Relaxed structures from a DFT study of these cases:
- tetrakis(dimethylamido)hafnium adsorbed on a full inhibitor layer of butylphosphonic acid (bound by BuPO3H2 + OH* → PC4H10O3* + H2O; 3.4 per nm²) on amorphous TiO2 with 4.1 OH per nm²
- the reaction [C4H10O3P]H* + Hf(NMe2)4 → [C4H10O3P]Hf(NMe2)3* + HNMe2 (Hf(NMe2)4 = tetrakis(dimethylamido)hafnium) at a full inhibitor layer of butylphosphonic acid (bound by BuPO3H2 + OH* → PC4H10O3* + H2O; 3.4 per nm²) on amorphous TiO2 with 4.1 OH per nm²
- the reaction O-H* + Hf(NMe2)4 → O-Hf(NMe2)3* + HNMe2 (Hf(NMe2)4 = tetrakis(dimethylamido)hafnium) at a full inhibitor layer of butylphosphonic acid (bound by BuPO3H2 + OH* → PC4H10O3* + H2O; 3.4 per nm²) on amorphous TiO2 with 4.1 OH per nm²
- tetrakis(dimethylamido)hafnium adsorbed on a full inhibitor layer of butylphosphonic acid (bound by BuPO3H2 + OH* → PC4H10O3* + H2O; 3.4 per nm²), less one molecule per cell, on amorphous TiO2 with 4.1 OH per nm²
- the reaction O-H* + Hf(NMe2)4 → O-Hf(NMe2)3* + HNMe2 (Hf(NMe2)4 = tetrakis(dimethylamido)hafnium) at a full inhibitor layer of butylphosphonic acid (bound by BuPO3H2 + OH* → PC4H10O3* + H2O; 3.4 per nm²), less one molecule per cell, on amorphous TiO2 with 4.1 OH per nm²
- the reaction [C4H10O3P]H* + Hf(NMe2)4 → [C4H10O3P]Hf(NMe2)3* + HNMe2 (Hf(NMe2)4 = tetrakis(dimethylamido)hafnium) at a full inhibitor layer of butylphosphonic acid (bound by BuPO3H2 + OH* → PC4H10O3* + H2O; 3.4 per nm²), less one molecule per cell, on amorphous TiO2 with 4.1 OH per nm²

They can include metastable forms and reference structures, such as a clean host or a free molecule. Learned potentials proposed many of the starting structures, and made any amorphous part.

A slab (C28H75HfN4O85P5Ti36), relaxed in r2SCAN+rVV10 with the first 47 atoms held:
234
Lattice="13 0 0 -6.5 11.2583 0 0 0 32.5" pbc="T T F"
O 7.145 3.862 6
O -3.152 5.491 6.403
O 4.19 3.112 6.476
O 3.922 0.177 6.751
Ti 8.773 4.061 6.781
O -2.293 8.465 6.923
O 9.6 2.466 7.042
Ti 5.65 3.967 7.07
Ti -2.344 6.75 7.476
Ti 3.905 1.723 7.724
O 5.365 5.664 7.66
Ti -2.189 10.043 7.885
O -0.652 6.258 7.987
Ti 9.406 1.253 8.396
O 8.118 4.448 8.43
O 4.618 8.38 8.356
O 4.009 11.092 8.418
O 5.609 2.754 8.466
O 7.615 0.843 8.588
O 2.293 1.978 8.579
O -0.467 9.516 8.633
O -3.709 9.711 8.83
Ti 5.281 6.845 9.042
O 4.681 0.531 9.054
O -3.212 6.684 9.059
O 7.301 7.459 9.077
O 1.489 4.777 9.332
O 6.505 10.214 9.358
Ti 4.756 9.804 9.48
Ti 6.247 1.338 9.596
Ti 8.244 5.801 9.605
Ti 0.101 5.889 9.558
Ti -5.105 9.102 9.731
O 9.809 2.031 9.945
O 3.756 6.204 9.909
Ti 1.299 1.832 10.098
Ti 0.307 9.35 10.187
O 2.165 9.78 10.227
O -0.526 1.768 10.281
O 6.402 5.481 10.282
O 0.693 7.411 10.531
Ti 2.87 4.807 10.566
O -1.097 5.112 10.661
O 4.293 3.589 10.766
O 5.373 8.192 10.752
O -0.17 11.157 10.923
O 1.778 0.325 10.963
O 6.793 2.569 11.107
O 8.886 5.016 11.142
Ti 10.99 1.418 11.2
O 1.823 3.084 11.338
O -1.356 8.97 11.348
O 4.369 10.723 11.259
Ti 5.823 4.253 11.434
O -4.441 8.814 11.445
Ti -2.46 4.952 11.819
Ti 2.661 10.121 11.912
O 10.703 3.062 12.129
O 2.003 5.54 12.104
O 8.808 0.701 12.2
O 4.73 5.644 12.303
Ti 1.533 7.31 12.273
O 3.133 8.193 12.345
Ti -2.887 8.584 12.293
Ti 5.09 7.584 12.408
O 0.945 9.32 12.417
O -2.534 6.773 12.475
Ti 2.195 0.09 12.746
Ti 7.481 1.815 12.707
Ti -0.698 10.351 12.735
O -2.667 10.517 12.851
O 6.83 7.14 12.956
O 11.91 1.178 13.1
Ti 1.959 3.391 13.207
O 6.256 0.739 13.428
O 6.329 3.983 13.361
O 5.451 9.149 13.468
O 2.298 1.655 13.592
O -5.513 10.443 13.722
Ti -1.378 3.039 13.81
O -2.119 4.802 13.751
O 0.419 6.847 13.764
O 0.333 3.702 13.865
H 0.34 5.892 13.944
O -3.783 8.218 14.035
Ti 7.336 8.506 13.998
Ti 4.797 5.059 14.109
Ti 5.277 10.893 14.111
O 8.395 2.614 14.15
O 3.29 4.103 14.223
O -0.885 9.212 14.237
Ti -3 6.436 14.373
O 4.384 6.841 14.433
O 3.479 10.779 14.43
O 8.553 5.477 14.952
Ti 7.371 4.113 15.132
H 4.688 0.201 15.3
O 10.902 2.485 15.328
O 1.572 8.742 15.311
Ti -0.183 7.994 15.374
O -1.797 6.989 15.519
O 5.941 5.265 15.622
O 6.054 2.641 15.71
O 6.782 8.049 15.666
Ti 9.206 1.906 15.757
H -4.291 11.192 15.87
O 5.824 11.236 15.859
O 7.636 0.646 15.974
Ti 5.221 7.242 16.048
Ti 2.76 9.822 16.025
O 4.144 8.752 16.307
C 4.897 0.323 16.365
P 6.333 1.351 16.448
O 0.621 6.126 16.442
H 3.473 1.925 16.636
O 8.464 3.253 16.581
H -2.182 4.919 16.621
O 0.566 3.632 16.823
H 2.285 6.154 16.773
H -1.364 10.593 16.754
C 2.458 0.046 16.929
O 10.11 0.459 16.942
O 3.271 6.077 16.93
C 3.685 0.942 17.068
H 0.004 2.818 17.141
H -3.056 9.362 17.117
P 11.669 0.439 17.216
O -0.351 8.698 17.185
P 0.083 5.009 17.33
H 1.611 0.571 17.379
H 8.917 6.51 17.489
H -4.77 9.326 17.467
C -1.684 4.936 17.589
C -3.869 9.934 17.572
O -0.81 1.75 17.705
O 1.878 9.765 17.799
O 5.343 6.716 17.922
O 6.502 1.665 18.007
H -1.847 3.946 18.028
H 5.298 9.453 17.988
H 3.906 1.098 18.131
H 7.206 2.321 18.135
H 4.542 3.875 18.162
H -1.844 7.004 18.239
P 0.624 9.066 18.321
P 3.975 6.157 18.363
C 5.573 10.419 18.402
H 6.668 10.447 18.428
H 8.812 5.079 18.485
C -2.249 6.023 18.508
C 9.226 6.093 18.455
H -3.65 10.035 18.641
O 0.723 5.16 18.773
H -0.857 10.817 18.87
C 4.153 4.496 18.975
H 0.679 6.096 19.076
O 1.016 7.792 19.119
H 3.137 4.15 19.2
H 2.087 7.521 19.207
O 3.27 7.037 19.353
H -1.928 5.81 19.535
H 7.564 7.035 19.489
C -0.269 10.116 19.462
C 8.646 6.924 19.59
H -3.917 7.925 19.605
H 0.923 0.943 19.701
H 10.949 2.358 19.693
H 0.671 2.688 19.731
H 3.94 10.449 19.818
C 5.033 10.542 19.824
H 7.902 0.144 19.901
H 9.621 3.521 19.863
H 6.089 4.589 19.927
H 2.288 2.026 20.013
H -0.978 9.462 19.983
C 1.217 1.87 20.214
H 5.078 2.266 20.201
C 5.045 4.416 20.217
H 5.393 8.468 20.243
H 11.775 0.261 20.254
C 10.168 2.709 20.371
H 9.451 1.882 20.51
C 0.61 10.885 20.453
H 8.855 6.459 20.558
H 6.742 9.522 20.617
C 5.65 9.437 20.68
H 6.491 0.41 20.901
C 4.91 3.073 20.924
H 4.782 5.217 20.918
H 1.92 9.313 21.159
H 3.879 2.964 21.275
H 2.113 5.854 21.299
H -0.183 6.83 21.29
N 0.937 1.816 21.634
N 10.723 3.158 21.625
C 1.22 10.047 21.572
H 6.909 2.939 21.748
H -5.05 11.034 21.854
H 9.126 4.49 22.042
H 9.256 0.214 22.145
C 5.872 2.936 22.094
H 0.429 9.467 22.06
C 5.214 9.48 22.135
H 2.766 0.909 22.191
C 1.827 5.342 22.23
H -1.454 6.023 22.225
C -0.385 6.257 22.208
H 4.143 9.293 22.226
C 1.678 0.761 22.288
H 2.411 4.42 22.299
N 0.409 5.048 22.278
Hf -0.377 3.175 22.398
C 9.688 3.663 22.507
H 5.707 2.007 22.643
H 5.424 10.457 22.58
C 1.926 10.924 22.599
H 5.735 8.725 22.727
H 8.958 2.883 22.773
H 5.756 3.763 22.798
H 7.736 0.402 23.021
H 2.133 5.994 23.063
H -0.174 6.927 23.057
H 1.436 0.726 23.352
H 10.116 4.039 23.442
H 2.332 10.335 23.422
H 11.211 1.172 23.849
N -0.524 2.771 24.379
C 11.631 1.65 24.743
H 0.614 4.306 25.226
H 12.187 0.878 25.296
H 10.784 1.962 25.373
C -0.001 3.459 25.535
H 0.619 2.796 26.157
H -0.807 3.842 26.181

A slab (C28H75HfN4O85P5Ti36), relaxed in r2SCAN+rVV10 with the first 47 atoms held:
234
Lattice="13 0 0 -6.5 11.2583 0 0 0 32.5" pbc="T T F"
O 7.145 3.862 6
O -3.152 5.491 6.403
O 4.19 3.112 6.476
O 3.922 0.177 6.751
Ti 8.773 4.061 6.781
O -2.293 8.465 6.923
O 9.6 2.466 7.042
Ti 5.65 3.967 7.07
Ti -2.344 6.75 7.476
Ti 3.905 1.723 7.724
O 5.365 5.664 7.66
Ti -2.189 10.043 7.885
O -0.652 6.258 7.987
Ti 9.406 1.253 8.396
O 8.118 4.448 8.43
O 4.618 8.38 8.356
O 4.009 11.092 8.418
O 5.609 2.754 8.466
O 7.615 0.843 8.588
O 2.293 1.978 8.579
O -0.467 9.516 8.633
O -3.709 9.711 8.83
Ti 5.281 6.845 9.042
O 4.681 0.531 9.054
O -3.212 6.684 9.059
O 7.301 7.459 9.077
O 1.489 4.777 9.332
O 6.505 10.214 9.358
Ti 4.756 9.804 9.48
Ti 6.247 1.338 9.596
Ti 8.244 5.801 9.605
Ti 0.101 5.889 9.558
Ti -5.105 9.102 9.731
O 9.809 2.031 9.945
O 3.756 6.204 9.909
Ti 1.299 1.832 10.098
Ti 0.307 9.35 10.187
O 2.165 9.78 10.227
O -0.526 1.768 10.281
O 6.402 5.481 10.282
O 0.693 7.411 10.531
Ti 2.87 4.807 10.566
O -1.097 5.112 10.661
O 4.293 3.589 10.766
O 5.373 8.192 10.752
O -0.17 11.157 10.923
O 1.778 0.325 10.963
O 6.787 2.575 11.107
O 8.885 5.012 11.14
Ti 10.991 1.416 11.199
O 1.825 3.084 11.337
O -1.36 8.971 11.345
O 4.371 10.721 11.256
Ti 5.816 4.262 11.443
O -4.44 8.815 11.446
Ti -2.461 4.948 11.817
Ti 2.665 10.119 11.909
O 10.71 3.059 12.126
O 2.008 5.54 12.104
O 8.811 0.697 12.187
O 4.73 5.656 12.315
Ti 1.536 7.311 12.269
O 3.135 8.194 12.348
Ti -2.888 8.583 12.297
Ti 5.09 7.59 12.411
O 0.946 9.317 12.415
O -2.544 6.77 12.472
Ti 2.196 0.094 12.747
Ti 7.48 1.804 12.694
Ti -0.699 10.345 12.732
O -2.669 10.517 12.853
O 6.826 7.15 12.966
O 11.916 1.176 13.104
Ti 1.968 3.396 13.207
O 6.255 0.73 13.425
O 6.311 3.988 13.373
O 5.444 9.161 13.475
O 2.304 1.658 13.592
O -2.117 4.8 13.746
O -5.511 10.448 13.73
Ti -1.366 3.039 13.804
O 0.421 6.84 13.755
O 0.341 3.712 13.859
H 0.364 5.886 13.945
O -3.787 8.215 14.04
Ti 7.335 8.516 14.008
O 8.396 2.614 14.119
Ti 4.794 5.075 14.133
Ti 5.273 10.897 14.125
O 3.29 4.112 14.231
O -0.893 9.191 14.224
Ti -3.009 6.427 14.367
O 3.47 10.805 14.431
O 4.376 6.855 14.458
O 8.544 5.467 14.931
Ti 7.355 4.106 15.13
H 4.698 0.125 15.27
O 10.919 2.489 15.326
O 1.564 8.758 15.304
Ti -0.191 7.973 15.361
O -1.796 6.976 15.512
O 5.94 5.254 15.641
Ti 9.216 1.903 15.718
O 6.067 2.603 15.72
O 6.771 8.075 15.677
O 7.656 0.608 15.922
H -4.315 11.128 15.897
O 5.807 11.209 15.884
Ti 2.718 9.859 16.018
Ti 5.194 7.303 16.069
C 4.904 0.272 16.332
O 4.12 8.793 16.323
P 6.348 1.292 16.421
O 0.641 6.09 16.396
H 3.485 1.886 16.542
O 8.465 3.237 16.552
H -2.166 4.841 16.561
O 0.576 3.596 16.802
H 2.347 6.077 16.844
H -1.369 10.551 16.751
C 2.459 0.032 16.944
O 10.1 0.504 16.936
C 3.696 0.922 17.016
O 3.327 5.982 16.996
H 0.03 2.786 17.149
P 11.653 0.419 17.24
O -0.346 8.666 17.177
H -3.086 9.339 17.202
P 0.093 4.982 17.287
H 8.937 6.545 17.332
H 1.623 0.582 17.388
C -1.675 4.909 17.53
H -4.791 9.361 17.6
O -0.757 1.693 17.748
C -3.874 9.951 17.65
O 1.846 9.796 17.803
O 5.35 6.817 17.944
O 6.528 1.546 17.988
H -1.829 3.937 18.011
H 6.108 9.664 18.039
H 3.934 1.123 18.064
H -1.842 7 18.11
H 7.247 2.177 18.157
H 5.069 4.014 18.225
H 8.815 5.078 18.27
C 9.217 6.095 18.291
P 0.628 9.027 18.316
C -2.261 6.031 18.393
P 4.057 6.123 18.418
H 4.442 9.805 18.538
C 5.378 10.362 18.457
O 0.708 5.159 18.733
H -3.624 10.096 18.707
H 9.422 2.895 18.816
H 2.797 3.25 18.804
C 4.529 4.519 19.035
H 0.704 6.113 18.991
H -0.945 10.674 18.992
O 1.07 7.737 19.055
H 2.142 7.449 19.207
H 7.513 6.957 19.315
H -1.98 5.855 19.438
O 3.266 6.898 19.431
C 8.594 6.871 19.439
H -3.995 7.882 19.5
C -0.303 9.969 19.523
C 3.428 3.63 19.613
H 7.544 4.094 19.73
H 0.269 0.127 19.759
H 9.16 1.426 19.767
H 4.792 1.974 19.805
C 9.617 2.428 19.794
H 5.271 4.753 19.808
C 5.829 10.83 19.839
H 10.696 2.286 19.872
H 2.439 1.055 19.981
H -0.959 9.23 19.997
H 7.506 0.312 20.075
H 11.597 0.268 20.261
H 2.771 4.22 20.258
C 4.023 2.47 20.408
H 8.804 6.369 20.387
H 6.734 8.949 20.351
H 2.373 9.577 20.532
H -0.98 4.226 20.591
C 0.541 10.712 20.565
H 7.075 2.678 20.699
H 0.04 2.795 20.677
C 7.717 3.573 20.687
C 2.973 1.459 20.846
H 5.058 9.087 20.836
C 6.002 9.642 20.781
N 9.111 3.242 20.876
H 4.544 2.871 21.286
C -0.306 3.665 21.256
C 1.621 9.893 21.263
H -0.145 11.124 21.315
H 3.421 0.621 21.385
H 0.562 4.315 21.439
H -2.123 7.617 21.394
H 2.231 1.92 21.501
H 7.355 4.238 21.482
H 1.188 8.973 21.671
H -0.937 6.376 21.835
H 9.225 0.362 21.99
H -5.596 10.586 22.138
C -1.807 6.93 22.198
C 6.443 10.065 22.174
H 8.58 7.475 22.335
C 2.303 10.685 22.371
N -0.984 3.29 22.48
Hf 10.121 3.979 22.493
N -2.875 6.038 22.586
H 5.715 10.746 22.624
H 6.555 9.207 22.839
H 3.114 10.113 22.825
H 0.261 1.659 22.972
H -1.473 7.556 23.041
C 8.989 6.783 23.09
H 1.595 10.945 23.161
H 7.583 2.203 23.279
C -0.13 2.588 23.407
H 8.183 6.109 23.394
H 0.736 3.2 23.702
H -3.739 7.39 23.968
N 9.09 3.381 24.131
H -0.684 2.326 24.311
C 7.889 2.587 24.254
H 7.054 3.175 24.668
H 8.038 1.725 24.92
H -2.58 4.537 25.282
C 9.526 3.915 25.407
H 8.753 4.544 25.872
H 9.776 3.116 26.119

A slab (C28H75HfN4O85P5Ti36), relaxed in r2SCAN+rVV10 with the first 47 atoms held:
234
Lattice="13 0 0 -6.5 11.2583 0 0 0 32.5" pbc="T T F"
O 7.145 3.862 6
O -3.152 5.491 6.403
O 4.19 3.112 6.476
O 3.922 0.177 6.751
Ti 8.773 4.061 6.781
O -2.293 8.465 6.923
O 9.6 2.466 7.042
Ti 5.65 3.967 7.07
Ti -2.344 6.75 7.476
Ti 3.905 1.723 7.724
O 5.365 5.664 7.66
Ti -2.189 10.043 7.885
O -0.652 6.258 7.987
Ti 9.406 1.253 8.396
O 8.118 4.448 8.43
O 4.618 8.38 8.356
O 4.009 11.092 8.418
O 5.609 2.754 8.466
O 7.615 0.843 8.588
O 2.293 1.978 8.579
O -0.467 9.516 8.633
O -3.709 9.711 8.83
Ti 5.281 6.845 9.042
O 4.681 0.531 9.054
O -3.212 6.684 9.059
O 7.301 7.459 9.077
O 1.489 4.777 9.332
O 6.505 10.214 9.358
Ti 4.756 9.804 9.48
Ti 6.247 1.338 9.596
Ti 8.244 5.801 9.605
Ti 0.101 5.889 9.558
Ti -5.105 9.102 9.731
O 9.809 2.031 9.945
O 3.756 6.204 9.909
Ti 1.299 1.832 10.098
Ti 0.307 9.35 10.187
O 2.165 9.78 10.227
O -0.526 1.768 10.281
O 6.402 5.481 10.282
O 0.693 7.411 10.531
Ti 2.87 4.807 10.566
O -1.097 5.112 10.661
O 4.293 3.589 10.766
O 5.373 8.192 10.752
O -0.17 11.157 10.923
O 1.778 0.325 10.963
O 6.79 2.573 11.108
O 8.887 5.01 11.14
Ti 10.99 1.414 11.2
O 1.824 3.086 11.335
O -1.359 8.971 11.345
O 4.369 10.721 11.254
Ti 5.819 4.258 11.44
O -4.444 8.819 11.446
Ti -2.46 4.946 11.817
Ti 2.663 10.118 11.909
O 10.709 3.057 12.129
O 2.007 5.54 12.105
O 8.813 0.696 12.199
O 4.732 5.656 12.312
Ti 1.535 7.311 12.27
O 3.135 8.194 12.35
Ti -2.889 8.584 12.291
Ti 5.09 7.594 12.412
O 0.947 9.317 12.414
O -2.543 6.771 12.468
Ti 2.194 0.089 12.747
Ti 7.48 1.806 12.699
Ti -0.699 10.347 12.736
O -2.67 10.516 12.85
O 6.828 7.151 12.963
O 11.911 1.168 13.111
Ti 1.965 3.395 13.204
O 6.255 0.735 13.428
O 6.318 3.99 13.368
O 5.447 9.161 13.481
O 2.305 1.657 13.583
O -2.115 4.8 13.749
O -5.512 10.448 13.738
Ti -1.372 3.036 13.809
O 0.419 6.847 13.756
O 0.339 3.7 13.861
H 0.348 5.893 13.943
O -3.787 8.219 14.033
Ti 7.335 8.513 14.009
O 8.392 2.612 14.134
Ti 4.795 5.07 14.122
Ti 5.282 10.898 14.145
O 3.292 4.107 14.225
O -0.883 9.208 14.229
Ti -3.005 6.433 14.363
O 4.379 6.849 14.457
O 3.484 10.793 14.457
O 8.545 5.473 14.929
Ti 7.365 4.109 15.127
H 4.721 0.111 15.293
O 10.908 2.478 15.326
O 1.575 8.748 15.313
Ti -0.183 7.987 15.372
O -1.803 6.998 15.504
O 5.941 5.265 15.636
Ti 9.207 1.9 15.739
O 6.059 2.629 15.711
O 6.779 8.055 15.679
H 2.16 0.031 15.788
O 5.818 11.22 15.912
O 7.641 0.634 15.96
Ti 2.75 9.826 16.041
Ti 5.22 7.254 16.066
O 4.133 8.749 16.341
C 4.895 0.308 16.352
P 6.335 1.331 16.437
O 0.588 6.124 16.408
H 3.513 1.964 16.493
O 8.467 3.25 16.56
H -2.248 4.859 16.574
C 2.422 0.139 16.843
O 0.512 3.639 16.811
H 2.291 6.068 16.828
H -1.392 10.609 16.824
O 10.097 0.486 16.953
C 3.676 0.994 16.974
O 3.269 5.947 16.979
H -3.187 9.409 17.003
H -0.04 2.821 17.156
O -0.351 8.703 17.173
P 11.651 0.457 17.251
H 1.593 0.691 17.298
P 0.022 5.019 17.297
H 8.856 6.544 17.327
H -4.884 9.466 17.427
C -1.749 4.951 17.537
C -3.949 10.025 17.489
O -0.813 1.764 17.74
O 1.868 9.772 17.81
O 5.31 6.745 17.946
H 3.873 1.185 18.032
O 6.496 1.62 18.001
H -1.906 3.991 18.045
H -1.901 7.057 18.05
H 7.233 2.227 18.176
H 5.125 9.509 18.195
H 4.983 3.954 18.275
C 9.162 6.175 18.312
P 0.627 9.035 18.319
H 8.744 5.167 18.398
C -2.316 6.099 18.376
P 3.994 6.082 18.397
H -3.677 10.12 18.546
C 5.453 10.494 18.526
H 6.541 10.463 18.63
H 2.65 3.254 18.695
O 0.616 5.205 18.748
C 4.398 4.473 19.043
H 0.633 6.166 18.993
H 8.956 3.016 19.075
O 1.036 7.75 19.074
H -0.566 10.957 19.061
H 2.133 7.425 19.207
H 7.516 7.181 19.309
H -2.012 5.96 19.42
O 3.219 6.885 19.406
C 8.598 7.067 19.405
H -3.954 8.062 19.364
C 3.241 3.609 19.545
C -0.252 10.019 19.521
H 3.712 10.981 19.688
H 2.174 1.055 19.778
H 4.566 1.934 19.81
H -1.155 9.454 19.779
H 5.086 4.693 19.867
C 4.787 10.865 19.853
H 7.3 4.614 19.974
C 9.059 2.621 20.101
H 11.668 0.576 20.192
H 8.357 1.777 20.206
H 10.07 2.22 20.188
H 2.563 4.21 20.155
C 3.755 2.424 20.36
H 8.822 6.646 20.388
H -0.39 2.631 20.493
H -1.13 4.226 20.531
H 7.076 9.255 20.47
H 1.52 10.804 20.464
H 4.605 8.859 20.61
C 2.663 1.416 20.688
C 0.602 10.284 20.761
C 5.023 9.817 20.939
C 7.478 4.178 20.969
H 6.717 3.394 21.126
C -0.537 3.517 21.129
N 8.814 3.643 21.092
H 3.064 0.55 21.22
H -1.487 7.681 21.158
H 0.915 9.331 21.2
H 1.89 1.864 21.315
H 4.207 2.798 21.286
H 0.445 3.988 21.281
C 6.493 9.644 21.307
H 6.039 0.796 21.364
H -0.526 6.278 21.649
H -6.061 10.596 21.608
H 7.292 4.967 21.706
H 4.458 10.114 21.829
C -0.129 11.11 21.811
C -1.275 6.995 21.995
H 6.613 8.943 22.135
H -1.038 10.577 22.116
H -3.734 8.013 22.165
N -1.205 3.212 22.379
Hf 10.113 4.31 22.526
N -2.472 6.328 22.454
H 8.121 0.725 22.749
H -0.36 1.303 22.678
H -0.813 7.598 22.794
C -3.439 7.291 22.943
C 7.246 0.129 23.025
C -0.485 2.267 23.195
H 8.651 6.792 23.291
H 0.522 2.63 23.448
H 1.106 10.455 23.466
H 7.411 3.072 23.687
H 6.702 0.675 23.796
H -3.038 7.872 23.79
H -1.024 2.081 24.125
N 9.171 4.023 24.298
C 7.879 3.451 24.597
H 7.202 4.194 25.047
H -2.226 5.029 25.219
H 7.958 2.614 25.306
C 9.808 4.581 25.476
H 9.194 5.368 25.939
H 9.992 3.813 26.242

A slab (C20H51O85P5Ti36), relaxed in r2SCAN+rVV10 with the first 47 atoms held:
197
Lattice="13 0 0 -6.5 11.2583 0 0 0 30" pbc="T T F"
O 7.145 3.862 6
O -3.152 5.491 6.403
O 4.19 3.112 6.476
O 3.922 0.177 6.751
Ti 8.773 4.061 6.781
O -2.293 8.465 6.923
O 9.6 2.466 7.042
Ti 5.65 3.967 7.069
Ti -2.344 6.75 7.475
Ti 3.905 1.723 7.724
O 5.365 5.664 7.66
Ti -2.189 10.043 7.885
O -0.652 6.258 7.987
Ti 9.406 1.253 8.396
O 8.118 4.448 8.43
O 4.618 8.38 8.356
O 4.009 11.092 8.418
O 5.609 2.754 8.466
O 7.615 0.843 8.588
O 2.293 1.978 8.579
O -0.467 9.516 8.633
O -3.709 9.711 8.83
Ti 5.281 6.845 9.042
O 4.681 0.531 9.054
O -3.212 6.684 9.059
O 7.301 7.459 9.077
O 1.489 4.777 9.332
O 6.505 10.214 9.357
Ti 4.756 9.804 9.48
Ti 6.247 1.338 9.596
Ti 8.244 5.801 9.605
Ti 0.101 5.889 9.558
Ti -5.105 9.102 9.731
O 9.809 2.031 9.945
O 3.756 6.204 9.909
Ti 1.299 1.832 10.098
Ti 0.307 9.35 10.187
O 2.165 9.78 10.227
O -0.526 1.768 10.281
O 6.402 5.481 10.282
O 0.693 7.411 10.531
Ti 2.87 4.807 10.566
O -1.097 5.112 10.661
O 4.293 3.589 10.766
O 5.373 8.192 10.752
O -0.17 11.157 10.923
O 1.778 0.325 10.963
O 6.788 2.574 11.11
O 8.885 5.012 11.14
Ti 10.99 1.416 11.199
O 1.824 3.084 11.336
O -1.359 8.971 11.347
O 4.371 10.721 11.257
Ti 5.818 4.259 11.44
O -4.446 8.815 11.447
Ti -2.461 4.95 11.817
Ti 2.664 10.117 11.912
O 10.706 3.06 12.127
O 2.002 5.538 12.103
O 8.812 0.697 12.195
O 4.721 5.649 12.31
Ti 1.531 7.309 12.273
O 3.133 8.189 12.347
Ti -2.89 8.582 12.291
Ti 5.087 7.584 12.406
O 0.948 9.316 12.416
O -2.541 6.771 12.471
Ti 2.194 0.09 12.745
Ti 7.478 1.802 12.697
Ti -0.699 10.339 12.742
O -2.671 10.513 12.852
O 6.826 7.134 12.958
O 11.912 1.174 13.105
Ti 1.961 3.394 13.205
O 6.253 0.732 13.426
O 6.316 3.998 13.37
O 5.452 9.147 13.466
O 2.299 1.656 13.588
O -2.118 4.803 13.748
O -5.518 10.445 13.723
Ti -1.376 3.039 13.806
O 0.416 6.842 13.762
O 0.335 3.704 13.861
H 0.344 5.887 13.942
O -3.786 8.217 14.032
Ti 7.335 8.504 13.992
O 8.385 2.618 14.132
Ti 4.788 5.069 14.122
Ti 5.286 10.889 14.115
O 3.286 4.106 14.229
O -0.882 9.201 14.233
Ti -3.007 6.432 14.369
O 3.484 10.763 14.414
O 4.378 6.848 14.453
O 8.545 5.475 14.947
Ti 7.355 4.115 15.127
H 4.718 0.094 15.281
O 10.893 2.49 15.318
O 1.571 8.742 15.308
Ti -0.183 7.977 15.384
O -1.809 6.995 15.516
O 5.937 5.265 15.639
Ti 9.194 1.911 15.737
O 6.044 2.624 15.698
O 6.784 8.058 15.665
H -4.329 11.187 15.806
O 7.634 0.632 15.938
O 5.816 11.209 15.881
Ti 2.754 9.828 16.013
Ti 5.224 7.263 16.06
C 4.893 0.29 16.34
O 4.137 8.755 16.326
P 6.326 1.324 16.418
O 0.584 6.148 16.428
H 3.476 1.915 16.471
O 8.446 3.25 16.57
H -2.255 4.849 16.623
O 0.516 3.666 16.811
H -1.381 10.59 16.806
C 2.429 0.072 16.859
O 10.096 0.485 16.912
H 2.333 6.086 16.85
C 3.665 0.957 16.965
O 3.308 5.959 16.989
H -0.037 2.839 17.136
H -3.146 9.363 17.075
P 11.651 0.462 17.214
O -0.345 8.696 17.192
H 1.589 0.621 17.296
P 0.027 5.039 17.316
H -4.848 9.403 17.487
C -3.921 9.977 17.542
C -1.743 4.946 17.579
H 8.689 6.123 17.587
O -0.81 1.772 17.683
O 1.878 9.785 17.787
O 5.346 6.778 17.943
H 3.865 1.17 18.018
O 6.504 1.623 17.981
H -2.089 7.042 18.014
H 7.185 2.306 18.098
H -1.864 3.979 18.083
H 4.997 3.968 18.237
H 5.11 9.531 18.199
P 0.645 9.056 18.317
C -2.336 6.065 18.437
P 4.04 6.107 18.407
C 5.431 10.523 18.513
C 9.148 5.941 18.565
H -3.658 10.102 18.598
H 6.516 10.497 18.647
H 2.668 3.329 18.686
H 8.89 4.908 18.83
O 0.635 5.213 18.764
C 4.452 4.489 19.032
H 0.658 6.167 19.02
H -0.737 10.874 19.015
O 1.066 7.784 19.098
H 2.138 7.467 19.213
H -1.884 6.022 19.434
O 3.255 6.9 19.411
H -4.129 7.929 19.375
C 3.27 3.661 19.537
C -0.218 10.058 19.519
H 7.483 6.871 19.605
C 8.574 6.902 19.596
H 3.658 11.044 19.604
H 2.079 1.159 19.791
H 4.494 1.91 19.795
H 5.168 4.679 19.841
C 4.726 10.933 19.81
H -0.979 9.405 19.962
H 7.962 0.001 20.106
H 11.597 0.653 20.133
H 2.612 4.283 20.147
C 3.725 2.456 20.352
H 6.994 9.355 20.545
H 8.934 6.663 20.6
H 4.521 8.941 20.593
C 0.732 10.601 20.586
C 2.57 1.526 20.697
C 4.92 9.906 20.923
H 1.301 9.777 21.03
H 5.967 0.948 21.236
H 2.906 0.66 21.272
H 1.812 2.048 21.286
H 4.211 2.807 21.27
C 6.374 9.748 21.354
C 6.506 0.109 21.684
H 6.797 10.708 21.662
H 4.318 10.213 21.785
H -0.755 10.721 22.137
H 6.464 9.056 22.193
H 8.225 1.265 22.325
C 7.459 0.617 22.757
H 1.47 11.046 23.25
H 6.932 1.188 23.522
